Relaxed structures from a DFT study of the reaction Si2H6(g) → Si2H5* + H* (dissociative adsorption) at the two atoms of one dimer (bare Ge and bare Ge) on clean Si(001)-2×1

They can include metastable forms and reference structures, such as a clean host or a free molecule. Learned potentials proposed many of the starting structures, and made any amorphous part.

A slab (Ge2H38Si112), relaxed in r2SCAN+rVV10 with the first 64 atoms held:
152
Lattice="15.3748 0 0 0 15.3748 0 0 0 27.5" pbc="T T F"
H 1.922 0.789 6
H 5.766 0.789 6
H 9.609 0.789 6
H 13.453 0.789 6
H 1.922 3.055 6
H 5.766 3.055 6
H 9.609 3.055 6
H 13.453 3.055 6
H 1.922 4.633 6
H 5.766 4.633 6
H 9.609 4.633 6
H 13.453 4.633 6
H 1.922 6.899 6
H 5.766 6.899 6
H 9.609 6.899 6
H 13.453 6.899 6
H 1.922 8.476 6
H 5.766 8.476 6
H 9.609 8.476 6
H 13.453 8.476 6
H 1.922 10.742 6
H 5.766 10.742 6
H 9.609 10.742 6
H 13.453 10.742 6
H 1.922 12.32 6
H 5.766 12.32 6
H 9.609 12.32 6
H 13.453 12.32 6
H 1.922 14.586 6
H 5.766 14.586 6
H 9.609 14.586 6
H 13.453 14.586 6
Si 1.922 1.922 6.968
Si 5.766 1.922 6.968
Si 9.609 1.922 6.968
Si 13.453 1.922 6.968
Si 1.922 5.766 6.968
Si 5.766 5.766 6.968
Si 9.609 5.766 6.968
Si 13.453 5.766 6.968
Si 1.922 9.609 6.968
Si 5.766 9.609 6.968
Si 9.609 9.609 6.968
Si 13.453 9.609 6.968
Si 1.922 13.453 6.968
Si 5.766 13.453 6.968
Si 9.609 13.453 6.968
Si 13.453 13.453 6.968
Si 0 1.922 8.327
Si 3.844 1.922 8.327
Si 7.687 1.922 8.327
Si 11.531 1.922 8.327
Si 0 5.766 8.327
Si 3.844 5.766 8.327
Si 7.687 5.766 8.327
Si 11.531 5.766 8.327
Si 0 9.609 8.327
Si 3.844 9.609 8.327
Si 7.687 9.609 8.327
Si 11.531 9.609 8.327
Si 0 13.453 8.327
Si 3.844 13.453 8.327
Si 7.687 13.453 8.327
Si 11.531 13.453 8.327
Si 3.91 0 9.682
Si 7.672 0 9.687
Si 11.595 0 9.681
Si 15.36 0 9.685
Si 3.862 3.843 9.685
Si 7.63 3.845 9.688
Si 11.546 3.843 9.685
Si 15.313 3.842 9.679
Si 3.908 7.687 9.681
Si 7.67 7.688 9.685
Si 11.591 7.687 9.682
Si 15.354 7.686 9.682
Si 3.86 11.532 9.684
Si 7.629 11.53 9.689
Si 11.542 11.532 9.686
Si 15.31 11.533 9.677
Si 1.956 0 10.941
Si 1.892 3.843 10.94
Si 1.95 7.684 10.932
Si 9.637 7.688 10.943
Si 1.888 11.533 10.936
Si 9.642 15.373 10.942
Si 9.585 3.85 10.955
Si 9.582 11.521 10.96
Si 5.794 0 11.144
Si 13.482 0.002 11.139
Si 5.737 3.841 11.141
Si 13.427 3.84 11.132
Si 5.793 7.688 11.142
Si 13.478 7.686 11.138
Si 5.736 11.535 11.141
Si 13.425 11.536 11.13
Si 1.922 1.922 12.269
Si 9.612 1.92 12.273
Si 1.92 5.768 12.266
Si 9.614 5.775 12.278
Si 1.912 9.606 12.254
Si 9.61 9.596 12.287
Si 1.921 13.452 12.268
Si 9.613 13.453 12.275
Si 13.451 1.923 12.546
Si 5.763 5.763 12.548
Si 13.445 5.757 12.537
Si 5.759 9.615 12.547
Si 13.442 9.618 12.532
Si 13.45 13.454 12.544
Si 5.766 1.92 12.554
Si 5.765 13.454 12.557
Si 3.736 1.815 13.807
Si 11.429 1.813 13.807
Si 0.103 2.03 13.8
Si 7.794 2.02 13.809
Si 7.798 5.639 13.775
Si 0.095 5.653 13.792
Si 3.735 5.873 13.801
Si 11.437 5.876 13.808
Si 3.722 9.509 13.784
Si 11.439 9.501 13.811
Si 0.092 9.721 13.783
Si 7.79 9.733 13.784
Si 0.101 13.347 13.798
Si 7.794 13.354 13.81
Si 3.734 13.561 13.81
Si 11.432 13.565 13.81
Si 0.98 0 14.539
Si 8.692 0 14.543
Si 2.848 3.845 14.535
Si 10.545 3.848 14.513
Si 0.96 7.69 14.52
Si 2.839 11.534 14.535
Si 10.551 11.53 14.513
Ge 8.579 7.685 14.746
Si 8.323 3.845 15.241
Si 3.185 7.698 15.238
Si 8.33 11.53 15.241
Si 3.204 0.002 15.265
Si 10.917 0.002 15.27
Si 0.624 3.846 15.259
Si 0.611 11.527 15.253
Ge 11.034 7.688 15.444
H 5.289 10.187 16.363
H 5.904 6.454 16.459
H 7.926 7.772 16.529
Si 6.62 7.448 17.289
Si 5.547 9.496 17.651
H 4.275 9.252 18.372
H 7.114 6.815 18.537
H 6.449 10.325 18.488

A slab (Ge2H38Si112), relaxed in r2SCAN+rVV10 with the first 64 atoms held:
152
Lattice="15.3748 0 0 0 15.3748 0 0 0 27.5" pbc="T T F"
H 1.922 0.789 6
H 5.766 0.789 6
H 9.609 0.789 6
H 13.453 0.789 6
H 1.922 3.055 6
H 5.766 3.055 6
H 9.609 3.055 6
H 13.453 3.055 6
H 1.922 4.633 6
H 5.766 4.633 6
H 9.609 4.633 6
H 13.453 4.633 6
H 1.922 6.899 6
H 5.766 6.899 6
H 9.609 6.899 6
H 13.453 6.899 6
H 1.922 8.476 6
H 5.766 8.476 6
H 9.609 8.476 6
H 13.453 8.476 6
H 1.922 10.742 6
H 5.766 10.742 6
H 9.609 10.742 6
H 13.453 10.742 6
H 1.922 12.32 6
H 5.766 12.32 6
H 9.609 12.32 6
H 13.453 12.32 6
H 1.922 14.586 6
H 5.766 14.586 6
H 9.609 14.586 6
H 13.453 14.586 6
Si 1.922 1.922 6.968
Si 5.766 1.922 6.968
Si 9.609 1.922 6.968
Si 13.453 1.922 6.968
Si 1.922 5.766 6.968
Si 5.766 5.766 6.968
Si 9.609 5.766 6.968
Si 13.453 5.766 6.968
Si 1.922 9.609 6.968
Si 5.766 9.609 6.968
Si 9.609 9.609 6.968
Si 13.453 9.609 6.968
Si 1.922 13.453 6.968
Si 5.766 13.453 6.968
Si 9.609 13.453 6.968
Si 13.453 13.453 6.968
Si 0 1.922 8.327
Si 3.844 1.922 8.327
Si 7.687 1.922 8.327
Si 11.531 1.922 8.327
Si 0 5.766 8.327
Si 3.844 5.766 8.327
Si 7.687 5.766 8.327
Si 11.531 5.766 8.327
Si 0 9.609 8.327
Si 3.844 9.609 8.327
Si 7.687 9.609 8.327
Si 11.531 9.609 8.327
Si 0 13.453 8.327
Si 3.844 13.453 8.327
Si 7.687 13.453 8.327
Si 11.531 13.453 8.327
Si 3.908 0 9.679
Si 7.673 0 9.684
Si 11.596 0 9.682
Si 15.357 0 9.685
Si 3.857 3.843 9.682
Si 7.63 3.846 9.686
Si 11.546 3.843 9.688
Si 15.31 3.842 9.68
Si 3.907 7.687 9.681
Si 7.671 7.688 9.684
Si 11.594 7.687 9.683
Si 15.355 7.688 9.686
Si 3.859 11.532 9.683
Si 7.631 11.529 9.686
Si 11.549 11.532 9.686
Si 15.311 11.532 9.681
Si 1.954 0.001 10.937
Si 9.642 0.001 10.941
Si 1.888 3.843 10.94
Si 1.952 7.688 10.938
Si 9.639 7.688 10.941
Si 1.89 11.53 10.94
Si 9.583 3.852 10.957
Si 9.587 11.524 10.953
Si 5.793 0.001 11.136
Si 13.481 0 11.143
Si 5.734 3.84 11.133
Si 13.426 3.84 11.139
Si 5.792 7.687 11.138
Si 13.479 7.687 11.143
Si 5.735 11.533 11.134
Si 13.427 11.534 11.14
Si 1.922 1.921 12.266
Si 9.609 1.92 12.273
Si 1.918 5.767 12.265
Si 9.61 5.777 12.282
Si 1.921 9.608 12.268
Si 9.614 9.601 12.277
Si 1.922 13.454 12.264
Si 9.611 13.454 12.271
Si 5.764 1.922 12.544
Si 5.756 5.76 12.539
Si 13.444 5.759 12.545
Si 5.76 9.613 12.54
Si 13.445 9.615 12.546
Si 5.762 13.454 12.541
Si 13.449 1.919 12.554
Si 13.451 13.455 12.553
Si 3.74 1.814 13.799
Si 11.422 1.811 13.813
Si 0.106 2.023 13.803
Si 7.786 2.025 13.802
Si 7.785 5.633 13.77
Si 0.098 5.657 13.797
Si 3.735 5.87 13.797
Si 11.43 5.874 13.815
Si 3.739 9.5 13.801
Si 11.431 9.498 13.816
Si 0.1 9.714 13.799
Si 7.794 9.736 13.764
Si 0.108 13.35 13.802
Si 7.785 13.355 13.794
Si 3.739 13.561 13.797
Si 11.424 13.566 13.812
Si 1.004 0 14.536
Si 8.665 0.001 14.539
Si 2.855 3.842 14.534
Si 10.534 3.846 14.513
Si 0.982 7.685 14.533
Si 2.859 11.531 14.533
Si 10.54 11.53 14.511
Ge 8.556 7.684 14.737
Si 8.312 3.844 15.24
Si 0.636 11.531 15.25
Si 8.313 11.537 15.23
Si 3.23 -0.001 15.262
Si 10.887 0 15.269
Si 0.631 3.843 15.251
Si 3.21 7.684 15.256
Ge 11.006 7.683 15.449
H 7.673 7.534 16.424
H 6.024 9.29 16.604
Si 6.959 8.48 17.416
H 9.825 9.827 17.742
H 6.205 7.52 18.259
Si 8.618 9.657 18.581
H 8.076 10.971 19
H 8.965 8.852 19.781

A slab (Ge2H38Si112), relaxed in r2SCAN+rVV10 with the first 64 atoms held:
152
Lattice="15.3748 0 0 0 15.3748 0 0 0 27.5" pbc="T T F"
H 1.922 0.789 6
H 5.766 0.789 6
H 9.609 0.789 6
H 13.453 0.789 6
H 1.922 3.055 6
H 5.766 3.055 6
H 9.609 3.055 6
H 13.453 3.055 6
H 1.922 4.633 6
H 5.766 4.633 6
H 9.609 4.633 6
H 13.453 4.633 6
H 1.922 6.899 6
H 5.766 6.899 6
H 9.609 6.899 6
H 13.453 6.899 6
H 1.922 8.476 6
H 5.766 8.476 6
H 9.609 8.476 6
H 13.453 8.476 6
H 1.922 10.742 6
H 5.766 10.742 6
H 9.609 10.742 6
H 13.453 10.742 6
H 1.922 12.32 6
H 5.766 12.32 6
H 9.609 12.32 6
H 13.453 12.32 6
H 1.922 14.586 6
H 5.766 14.586 6
H 9.609 14.586 6
H 13.453 14.586 6
Si 1.922 1.922 6.968
Si 5.766 1.922 6.968
Si 9.609 1.922 6.968
Si 13.453 1.922 6.968
Si 1.922 5.766 6.968
Si 5.766 5.766 6.968
Si 9.609 5.766 6.968
Si 13.453 5.766 6.968
Si 1.922 9.609 6.968
Si 5.766 9.609 6.968
Si 9.609 9.609 6.968
Si 13.453 9.609 6.968
Si 1.922 13.453 6.968
Si 5.766 13.453 6.968
Si 9.609 13.453 6.968
Si 13.453 13.453 6.968
Si 0 1.922 8.327
Si 3.844 1.922 8.327
Si 7.687 1.922 8.327
Si 11.531 1.922 8.327
Si 0 5.766 8.327
Si 3.844 5.766 8.327
Si 7.687 5.766 8.327
Si 11.531 5.766 8.327
Si 0 9.609 8.327
Si 3.844 9.609 8.327
Si 7.687 9.609 8.327
Si 11.531 9.609 8.327
Si 0 13.453 8.327
Si 3.844 13.453 8.327
Si 7.687 13.453 8.327
Si 11.531 13.453 8.327
Si 3.908 -0.001 9.681
Si 7.67 -0.001 9.683
Si 11.595 0 9.681
Si 15.359 0 9.684
Si 3.858 3.843 9.683
Si 7.627 3.847 9.685
Si 11.543 3.846 9.688
Si 15.311 3.843 9.678
Si 3.908 7.686 9.682
Si 7.67 7.687 9.685
Si 11.59 7.686 9.686
Si 15.356 7.687 9.686
Si 3.86 11.532 9.682
Si 7.63 11.53 9.686
Si 11.547 11.53 9.688
Si 15.313 11.533 9.678
Si 1.954 0 10.94
Si 9.638 -0.001 10.937
Si 1.889 3.843 10.938
Si 1.952 7.687 10.939
Si 9.633 7.683 10.948
Si 1.892 11.532 10.938
Si 9.577 3.858 10.956
Si 9.582 11.524 10.957
Si 5.793 -0.001 11.139
Si 13.483 0.001 11.139
Si 5.735 3.839 11.136
Si 13.428 3.843 11.134
Si 5.794 7.683 11.142
Si 13.48 7.687 11.143
Si 5.736 11.533 11.136
Si 13.43 11.537 11.134
Si 1.921 1.923 12.267
Si 9.608 1.92 12.257
Si 1.92 5.764 12.266
Si 9.614 5.781 12.296
Si 1.925 9.609 12.265
Si 9.619 9.595 12.284
Si 1.924 13.453 12.266
Si 9.615 13.456 12.272
Si 5.769 1.919 12.544
Si 13.453 1.924 12.543
Si 5.766 5.756 12.546
Si 13.449 5.758 12.547
Si 5.761 9.612 12.54
Si 13.46 9.62 12.536
Si 5.767 13.453 12.548
Si 13.455 13.456 12.549
Si 3.74 1.816 13.801
Si 11.412 1.823 13.766
Si 0.103 2.028 13.801
Si 7.797 2.022 13.794
Si 7.78 5.61 13.811
Si 0.102 5.655 13.8
Si 3.737 5.868 13.798
Si 11.429 5.869 13.803
Si 3.739 9.504 13.8
Si 11.451 9.519 13.801
Si 0.108 9.718 13.797
Si 7.784 9.726 13.788
Si 0.108 13.345 13.801
Si 7.795 13.351 13.802
Si 3.74 13.56 13.802
Si 11.433 13.576 13.81
Si 0.992 0 14.533
Si 8.684 0.002 14.526
Si 2.853 3.841 14.539
Si 0.988 7.686 14.529
Si 2.855 11.532 14.536
Si 10.55 11.541 14.516
Ge 8.623 7.67 14.647
Si 10.617 3.842 14.669
Si 10.908 0.026 15.249
Si 8.328 11.532 15.237
Si 3.216 0.001 15.258
Si 0.624 3.842 15.262
Si 8.3 3.811 15.289
Si 3.213 7.685 15.253
Si 0.63 11.53 15.26
Ge 11.023 7.706 15.406
H 11.416 3.577 16.237
H 12.923 5.328 16.904
H 9.056 6.083 17.336
Si 11.841 4.473 17.438
H 12.399 3.431 18.336
Si 9.972 5.541 18.362
H 9.267 4.546 19.205
H 10.496 6.639 19.215
